Relaxed structures: Sc3Ru2Pt

In Sc3Ru2Pt, one Pt atom in 6 was replaced by Al, Ni or Ag. All runs used one cell of 36 atoms, in which the atoms and the lattice relaxed.

Sc3Ru2Pt (P-3m1), relaxed in r2SCAN (our DFT code):
{"group": "P-3m1", "cell": {"a": 4.548, "c": 11.114}, "sites": [["Pt", "2d", "1/3", "2/3", 0.6663], ["Ru", "1a", 0, 0, 0], ["Ru", "1b", 0, 0, 0.5], ["Ru", "2d", "1/3", "2/3", 0.1684], ["Sc", "2c", 0, 0, 0.2441], ["Sc", "2d", "1/3", "2/3", 0.4154], ["Sc", "2d", "1/3", "2/3", 0.9213]]}

Sc3Ru2Pt (P-3m1), relaxed in PBEsol (our DFT code):
{"group": "P-3m1", "cell": {"a": 4.511, "c": 11.025}, "sites": [["Pt", "2d", "1/3", "2/3", 0.6665], ["Ru", "1a", 0, 0, 0], ["Ru", "1b", 0, 0, 0.5], ["Ru", "2d", "1/3", "2/3", 0.1686], ["Sc", "2c", 0, 0, 0.2441], ["Sc", "2d", "1/3", "2/3", 0.4154], ["Sc", "2d", "1/3", "2/3", 0.9213]]}

Sc3Ru2Pt (P-3m1), relaxed in BEEF-vdW (VASP):
{"group": "P-3m1", "cell": {"a": 4.583, "c": 11.2}, "sites": [["Pt", "2d", "1/3", "2/3", 0.3334], ["Ru", "1a", 0, 0, 0], ["Ru", "1b", 0, 0, 0.5], ["Ru", "2d", "1/3", "2/3", 0.8316], ["Sc", "2c", 0, 0, 0.244], ["Sc", "2d", "1/3", "2/3", 0.0785], ["Sc", "2d", "1/3", "2/3", 0.5846]]}

Sc3Ru2Pt (P-3m1), relaxed in HSE06 (our DFT code):
{"group": "P-3m1", "cell": {"a": 4.541, "c": 11.1}, "sites": [["Pt", "2d", "1/3", "2/3", 0.3339], ["Ru", "1a", 0, 0, 0], ["Ru", "1b", 0, 0, 0.5], ["Ru", "2d", "1/3", "2/3", 0.8313], ["Sc", "2c", 0, 0, 0.2437], ["Sc", "2d", "1/3", "2/3", 0.0783], ["Sc", "2d", "1/3", "2/3", 0.5845]]}

Al substituting for Pt in Sc3Ru2Pt (P-3m1), 1 in 6, relaxed in r2SCAN (our DFT code):
{"group": "P31m", "cell": {"a": 7.89, "c": 11.142}, "sites": [["Al", "1a", 0, 0, 0.6693], ["Pt", "2b", "1/3", "2/3", 0.6662], ["Pt", "3c", 0, 0.6663, 0.3329], ["Ru", "1a", 0, 0, 0.1683], ["Ru", "2b", "1/3", "2/3", 0.1684], ["Ru", "3c", 0, 0.3284, 0.5016], ["Ru", "3c", 0, 0.334, 0.0004], ["Ru", "3c", 0, 0.6716, 0.8299], ["Sc", "1a", 0, 0, 0.412], ["Sc", "1a", 0, 0, 0.9251], ["Sc", "2b", "1/3", "2/3", 0.4146], ["Sc", "2b", "1/3", "2/3", 0.9221], ["Sc", "3c", 0, 0.3338, 0.2439], ["Sc", "3c", 0, 0.3391, 0.7575], ["Sc", "3c", 0, 0.661, 0.5827], ["Sc", "3c", 0, 0.6659, 0.0788]]}

Al substituting for Pt in Sc3Ru2Pt (P-3m1), 1 in 6, relaxed in PBEsol (our DFT code):
{"group": "P31m", "cell": {"a": 7.826, "c": 11.05}, "sites": [["Al", "1a", 0, 0, 0.3303], ["Pt", "2b", "1/3", "2/3", 0.3336], ["Pt", "3c", 0, 0.3336, 0.6673], ["Ru", "1a", 0, 0, 0.8315], ["Ru", "2b", "1/3", "2/3", 0.8315], ["Ru", "3c", 0, 0.3287, 0.1702], ["Ru", "3c", 0, 0.6659, 0.9996], ["Ru", "3c", 0, 0.6711, 0.4986], ["Sc", "1a", 0, 0, 0.075], ["Sc", "1a", 0, 0, 0.5878], ["Sc", "2b", "1/3", "2/3", 0.078], ["Sc", "2b", "1/3", "2/3", 0.5854], ["Sc", "3c", 0, 0.3339, 0.9212], ["Sc", "3c", 0, 0.3387, 0.4173], ["Sc", "3c", 0, 0.661, 0.2426], ["Sc", "3c", 0, 0.6662, 0.7561]]}

Al substituting for Pt in Sc3Ru2Pt (P-3m1), 1 in 6, relaxed in BEEF-vdW (VASP):
{"group": "P31m", "cell": {"a": 7.947, "c": 11.22}, "sites": [["Al", "1a", 0, 0, 0.6697], ["Pt", "2b", "1/3", "2/3", 0.6664], ["Pt", "3c", 0, 0.6662, 0.3327], ["Ru", "1a", 0, 0, 0.1683], ["Ru", "2b", "1/3", "2/3", 0.1684], ["Ru", "3c", 0, 0.3285, 0.5017], ["Ru", "3c", 0, 0.3342, 0.0003], ["Ru", "3c", 0, 0.6716, 0.8298], ["Sc", "1a", 0, 0, 0.4127], ["Sc", "1a", 0, 0, 0.9246], ["Sc", "2b", "1/3", "2/3", 0.4148], ["Sc", "2b", "1/3", "2/3", 0.922], ["Sc", "3c", 0, 0.3337, 0.2438], ["Sc", "3c", 0, 0.3383, 0.7573], ["Sc", "3c", 0, 0.6619, 0.583], ["Sc", "3c", 0, 0.6661, 0.0785]]}

Al substituting for Pt in Sc3Ru2Pt (P-3m1), 1 in 6, relaxed in HSE06 (our DFT code):
{"group": "P31m", "cell": {"a": 7.879, "c": 11.129}, "sites": [["Al", "1a", 0, 0, 0.669], ["Pt", "2b", "1/3", "2/3", 0.666], ["Pt", "3c", 0, 0.6666, 0.3332], ["Ru", "1a", 0, 0, 0.1685], ["Ru", "2b", "1/3", "2/3", 0.1686], ["Ru", "3c", 0, 0.329, 0.5013], ["Ru", "3c", 0, 0.3336, 0.0003], ["Ru", "3c", 0, 0.6707, 0.8299], ["Sc", "1a", 0, 0, 0.4119], ["Sc", "1a", 0, 0, 0.9257], ["Sc", "2b", "1/3", "2/3", 0.4146], ["Sc", "2b", "1/3", "2/3", 0.9225], ["Sc", "3c", 0, 0.334, 0.2434], ["Sc", "3c", 0, 0.3394, 0.758], ["Sc", "3c", 0, 0.6606, 0.5826], ["Sc", "3c", 0, 0.6657, 0.0785]]}

Ni substituting for Pt in Sc3Ru2Pt (P-3m1), 1 in 6, relaxed in r2SCAN (our DFT code):
{"group": "P31m", "cell": {"a": 7.863, "c": 11.094}, "sites": [["Ni", "1a", 0, 0, 0.3343], ["Pt", "2b", "1/3", "2/3", 0.3337], ["Pt", "3c", 0, 0.333, 0.666], ["Ru", "1a", 0, 0, 0.8315], ["Ru", "2b", "1/3", "2/3", 0.8315], ["Ru", "3c", 0, 0.333, 0.1692], ["Ru", "3c", 0, 0.667, 0.0004], ["Ru", "3c", 0, 0.6671, 0.4991], ["Sc", "1a", 0, 0, 0.081], ["Sc", "1a", 0, 0, 0.5817], ["Sc", "2b", "1/3", "2/3", 0.0793], ["Sc", "2b", "1/3", "2/3", 0.5838], ["Sc", "3c", 0, 0.3295, 0.4142], ["Sc", "3c", 0, 0.3331, 0.9216], ["Sc", "3c", 0, 0.6668, 0.7557], ["Sc", "3c", 0, 0.6696, 0.2455]]}

Ni substituting for Pt in Sc3Ru2Pt (P-3m1), 1 in 6, relaxed in PBEsol (our DFT code):
{"group": "P31m", "cell": {"a": 7.799, "c": 11.004}, "sites": [["Ni", "1a", 0, 0, 0.3341], ["Pt", "2b", "1/3", "2/3", 0.3335], ["Pt", "3c", 0, 0.3328, 0.6661], ["Ru", "1a", 0, 0, 0.8314], ["Ru", "2b", "1/3", "2/3", 0.8314], ["Ru", "3c", 0, 0.3334, 0.1692], ["Ru", "3c", 0, 0.6667, 0.4992], ["Ru", "3c", 0, 0.6672, 0.0005], ["Sc", "1a", 0, 0, 0.0812], ["Sc", "1a", 0, 0, 0.5815], ["Sc", "2b", "1/3", "2/3", 0.0793], ["Sc", "2b", "1/3", "2/3", 0.5838], ["Sc", "3c", 0, 0.3292, 0.4141], ["Sc", "3c", 0, 0.3331, 0.9215], ["Sc", "3c", 0, 0.6668, 0.7557], ["Sc", "3c", 0, 0.6698, 0.2456]]}

Ni substituting for Pt in Sc3Ru2Pt (P-3m1), 1 in 6, relaxed in BEEF-vdW (VASP):
{"group": "P31m", "cell": {"a": 7.923, "c": 11.178}, "sites": [["Ni", "1a", 0, 0, 0.3339], ["Pt", "2b", "1/3", "2/3", 0.3334], ["Pt", "3c", 0, 0.3329, 0.6662], ["Ru", "1a", 0, 0, 0.8316], ["Ru", "2b", "1/3", "2/3", 0.8316], ["Ru", "3c", 0, 0.3332, 0.1691], ["Ru", "3c", 0, 0.6669, 0.4992], ["Ru", "3c", 0, 0.6671, 0.0005], ["Sc", "1a", 0, 0, 0.081], ["Sc", "1a", 0, 0, 0.5815], ["Sc", "2b", "1/3", "2/3", 0.0792], ["Sc", "2b", "1/3", "2/3", 0.5838], ["Sc", "3c", 0, 0.3292, 0.4141], ["Sc", "3c", 0, 0.3331, 0.9217], ["Sc", "3c", 0, 0.6669, 0.7558], ["Sc", "3c", 0, 0.6698, 0.2455]]}

Ni substituting for Pt in Sc3Ru2Pt (P-3m1), 1 in 6, relaxed in HSE06 (our DFT code):
{"group": "P31m", "cell": {"a": 7.852, "c": 11.081}, "sites": [["Ni", "1a", 0, 0, 0.3345], ["Pt", "2b", "1/3", "2/3", 0.3339], ["Pt", "3c", 0, 0.3328, 0.6657], ["Ru", "1a", 0, 0, 0.8312], ["Ru", "2b", "1/3", "2/3", 0.8312], ["Ru", "3c", 0, 0.3333, 0.1694], ["Ru", "3c", 0, 0.6668, 0.4992], ["Ru", "3c", 0, 0.6671, 0.0005], ["Sc", "1a", 0, 0, 0.0802], ["Sc", "1a", 0, 0, 0.5818], ["Sc", "2b", "1/3", "2/3", 0.0789], ["Sc", "2b", "1/3", "2/3", 0.5838], ["Sc", "3c", 0, 0.3297, 0.4144], ["Sc", "3c", 0, 0.3332, 0.9219], ["Sc", "3c", 0, 0.6668, 0.7561], ["Sc", "3c", 0, 0.6692, 0.245]]}

Ag substituting for Pt in Sc3Ru2Pt (P-3m1), 1 in 6, relaxed in r2SCAN (our DFT code):
{"group": "P31m", "cell": {"a": 7.892, "c": 11.141}, "sites": [["Ag", "1a", 0, 0, 0.3333], ["Pt", "2b", "1/3", "2/3", 0.3336], ["Pt", "3c", 0, 0.3331, 0.6669], ["Ru", "1a", 0, 0, 0.8317], ["Ru", "2b", "1/3", "2/3", 0.8316], ["Ru", "3c", 0, 0.3325, 0.1683], ["Ru", "3c", 0, 0.6669, 0.9996], ["Ru", "3c", 0, 0.6674, 0.5], ["Sc", "1a", 0, 0, 0.0747], ["Sc", "1a", 0, 0, 0.5882], ["Sc", "2b", "1/3", "2/3", 0.0779], ["Sc", "2b", "1/3", "2/3", 0.5853], ["Sc", "3c", 0, 0.3341, 0.9211], ["Sc", "3c", 0, 0.3383, 0.4171], ["Sc", "3c", 0, 0.6617, 0.2425], ["Sc", "3c", 0, 0.6661, 0.7561]]}

Ag substituting for Pt in Sc3Ru2Pt (P-3m1), 1 in 6, relaxed in PBEsol (our DFT code):
{"group": "P31m", "cell": {"a": 7.829, "c": 11.046}, "sites": [["Ag", "1a", 0, 0, 0.3331], ["Pt", "2b", "1/3", "2/3", 0.3334], ["Pt", "3c", 0, 0.333, 0.6671], ["Ru", "1a", 0, 0, 0.8316], ["Ru", "2b", "1/3", "2/3", 0.8314], ["Ru", "3c", 0, 0.3328, 0.1685], ["Ru", "3c", 0, 0.667, 0.9997], ["Ru", "3c", 0, 0.6672, 0.5001], ["Sc", "1a", 0, 0, 0.075], ["Sc", "1a", 0, 0, 0.5881], ["Sc", "2b", "1/3", "2/3", 0.078], ["Sc", "2b", "1/3", "2/3", 0.5853], ["Sc", "3c", 0, 0.334, 0.9211], ["Sc", "3c", 0, 0.338, 0.4169], ["Sc", "3c", 0, 0.6622, 0.2426], ["Sc", "3c", 0, 0.6662, 0.7561]]}

Ag substituting for Pt in Sc3Ru2Pt (P-3m1), 1 in 6, relaxed in BEEF-vdW (VASP):
{"group": "P31m", "cell": {"a": 7.955, "c": 11.223}, "sites": [["Ag", "1a", 0, 0, 0.6671], ["Pt", "2b", "1/3", "2/3", 0.6667], ["Pt", "3c", 0, 0.6669, 0.3327], ["Ru", "1a", 0, 0, 0.1682], ["Ru", "2b", "1/3", "2/3", 0.1684], ["Ru", "3c", 0, 0.3327, 0.4999], ["Ru", "3c", 0, 0.333, 0.0004], ["Ru", "3c", 0, 0.6673, 0.8317], ["Sc", "1a", 0, 0, 0.4117], ["Sc", "1a", 0, 0, 0.9255], ["Sc", "2b", "1/3", "2/3", 0.4146], ["Sc", "2b", "1/3", "2/3", 0.9222], ["Sc", "3c", 0, 0.3338, 0.2437], ["Sc", "3c", 0, 0.3382, 0.7577], ["Sc", "3c", 0, 0.6616, 0.5829], ["Sc", "3c", 0, 0.6659, 0.0787]]}

Ag substituting for Pt in Sc3Ru2Pt (P-3m1), 1 in 6, relaxed in HSE06 (our DFT code):
{"group": "P31m", "cell": {"a": 7.882, "c": 11.129}, "sites": [["Ag", "1a", 0, 0, 0.3337], ["Pt", "2b", "1/3", "2/3", 0.3339], ["Pt", "3c", 0, 0.3329, 0.6666], ["Ru", "1a", 0, 0, 0.8315], ["Ru", "2b", "1/3", "2/3", 0.8313], ["Ru", "3c", 0, 0.3328, 0.1685], ["Ru", "3c", 0, 0.667, 0.9996], ["Ru", "3c", 0, 0.6672, 0.5001], ["Sc", "1a", 0, 0, 0.0739], ["Sc", "1a", 0, 0, 0.5883], ["Sc", "2b", "1/3", "2/3", 0.0775], ["Sc", "2b", "1/3", "2/3", 0.5854], ["Sc", "3c", 0, 0.3342, 0.9214], ["Sc", "3c", 0, 0.3387, 0.4173], ["Sc", "3c", 0, 0.6613, 0.242], ["Sc", "3c", 0, 0.666, 0.7565]]}
